Relaxed structures: Fm-3m Ar(110) on P63mc GaN(11-20)

3 cells of Ar(110) on 2 of GaN(11-20), with [001] along [0001]; the film is strained by +0.4% and +0.1% in the plane and +0.2% along its normal. The learned potential PET-MAD placed the film on the substrate, for up to three pairs of terminations. DFT then relaxed up to 6 Å on each side of the interface, with the rest of the substrate held and the rest of the film rigid, and the same atoms of each slab alone.

The interface (Ar30Ga48N48), relaxed in r2SCAN+rVV10:
126
Lattice="5.1828 0 0 0 11.0241 0 0 0 51.2" pbc="T T F"
N 3.25 0.934 6.706
N 0.658 4.575 6.706
N 3.25 6.446 6.706
N 0.658 10.087 6.706
Ga 5.057 0.725 6.934
Ga 2.465 4.783 6.932
Ga 5.057 6.237 6.934
Ga 2.465 10.295 6.932
N 0.642 1.835 8.293
Ga 2.592 1.857 8.254
N 3.233 3.675 8.293
Ga 5.181 3.653 8.254
N 0.642 7.347 8.293
Ga 2.592 7.369 8.254
N 3.233 9.187 8.293
Ga 5.181 9.165 8.254
N 3.223 0.927 9.882
Ga 5.177 0.911 9.91
N 0.632 4.583 9.882
Ga 2.586 4.6 9.91
N 3.223 6.439 9.882
Ga 5.177 6.424 9.91
N 0.632 10.095 9.882
Ga 2.586 10.112 9.91
N 0.639 1.837 11.477
Ga 2.591 1.837 11.477
Ga 0 3.675 11.477
N 3.23 3.675 11.477
N 0.639 7.349 11.477
Ga 2.591 7.349 11.477
Ga 0 9.187 11.477
N 3.23 9.187 11.477
Ga 0 0.919 13.068
N 3.23 0.919 13.068
N 0.639 4.593 13.068
Ga 2.591 4.593 13.068
Ga 0 6.431 13.068
N 3.23 6.431 13.068
N 0.639 10.105 13.068
Ga 2.591 10.105 13.068
N 0.639 1.837 14.659
Ga 2.591 1.837 14.659
Ga 0 3.675 14.659
N 3.23 3.675 14.659
N 0.639 7.349 14.659
Ga 2.591 7.349 14.659
Ga 0 9.187 14.659
N 3.23 9.187 14.659
Ga 0 0.919 16.25
N 3.23 0.919 16.25
N 0.639 4.593 16.25
Ga 2.591 4.593 16.25
Ga 0 6.431 16.25
N 3.23 6.431 16.25
N 0.639 10.105 16.25
Ga 2.591 10.105 16.25
N 0.639 1.837 17.841
Ga 2.591 1.837 17.841
Ga 0 3.675 17.841
N 3.23 3.675 17.841
N 0.639 7.349 17.841
Ga 2.591 7.349 17.841
Ga 0 9.187 17.841
N 3.23 9.187 17.841
Ga 0.003 0.92 19.434
N 3.233 0.918 19.429
N 0.642 4.595 19.429
Ga 2.594 4.594 19.434
Ga 0.002 6.432 19.434
N 3.233 6.43 19.429
N 0.642 10.108 19.428
Ga 2.594 10.105 19.433
N 0.638 1.83 21.023
Ga 2.591 1.845 21.003
Ga 0 3.671 21.005
N 3.229 3.686 21.023
N 0.638 7.342 21.023
Ga 2.591 7.356 21.004
Ga 0 9.182 21.004
N 3.229 9.197 21.022
N 3.242 0.92 22.617
N 0.65 4.597 22.619
N 3.241 6.431 22.619
N 0.65 10.109 22.617
Ga 0.007 0.904 22.658
Ga 2.599 4.613 22.658
Ga 0.007 6.417 22.659
Ga 2.599 10.124 22.656
Ga 2.474 2.023 23.988
Ga 5.065 3.496 23.992
Ga 2.474 7.536 23.99
Ga 5.066 9.008 23.992
N 0.662 1.828 24.203
N 3.254 3.69 24.205
N 0.663 7.34 24.203
N 3.254 9.204 24.199
Ar 0.837 10.168 26.684
Ar 3.445 6.732 26.783
Ar 0.86 4.315 26.902
Ar 3.458 1.652 27.236
Ar 3.437 9.492 29.094
Ar 3.481 4.526 29.52
Ar 0.877 6.937 29.744
Ar 0.911 2.21 30.106
Ar 0.842 10.038 31.417
Ar 3.433 0.879 33.047
Ar 3.433 4.553 33.047
Ar 3.433 8.228 33.047
Ar 0.842 2.716 34.881
Ar 0.842 6.391 34.881
Ar 0.842 10.065 34.881
Ar 3.433 0.879 36.715
Ar 3.433 4.553 36.715
Ar 3.433 8.228 36.715
Ar 0.842 2.716 38.549
Ar 0.842 6.391 38.549
Ar 0.842 10.065 38.549
Ar 3.421 0.865 40.538
Ar 3.421 4.54 40.538
Ar 3.421 8.215 40.538
Ar 0.806 2.696 42.46
Ar 0.806 6.37 42.46
Ar 0.806 10.045 42.46
Ar 3.393 0.867 44.374
Ar 3.393 4.541 44.374
Ar 3.393 8.216 44.374

The strained slab of Fm-3m Ar(110) alone (Ar30), relaxed in r2SCAN+rVV10:
30
Lattice="5.1828 0 0 0 11.0241 0 0 0 30.24" pbc="T T F"
Ar 0.778 2.731 6.571
Ar 0.801 6.376 6.56
Ar 0.825 10.073 6.57
Ar 3.39 0.893 8.481
Ar 3.384 4.55 8.5
Ar 3.368 8.205 8.51
Ar 0.826 2.759 10.424
Ar 0.826 6.401 10.44
Ar 0.831 10.076 10.4
Ar 3.437 0.919 12.353
Ar 3.437 4.594 12.353
Ar 3.437 8.269 12.353
Ar 0.845 2.757 14.187
Ar 0.845 6.431 14.187
Ar 0.845 10.106 14.187
Ar 3.437 0.919 16.021
Ar 3.437 4.594 16.021
Ar 3.437 8.269 16.021
Ar 0.845 2.757 17.855
Ar 0.845 6.431 17.855
Ar 0.845 10.106 17.855
Ar 3.424 0.906 19.844
Ar 3.424 4.58 19.844
Ar 3.424 8.255 19.844
Ar 0.809 2.736 21.766
Ar 0.809 6.411 21.766
Ar 0.809 10.085 21.766
Ar 3.397 0.907 23.68
Ar 3.397 4.582 23.68
Ar 3.397 8.257 23.68
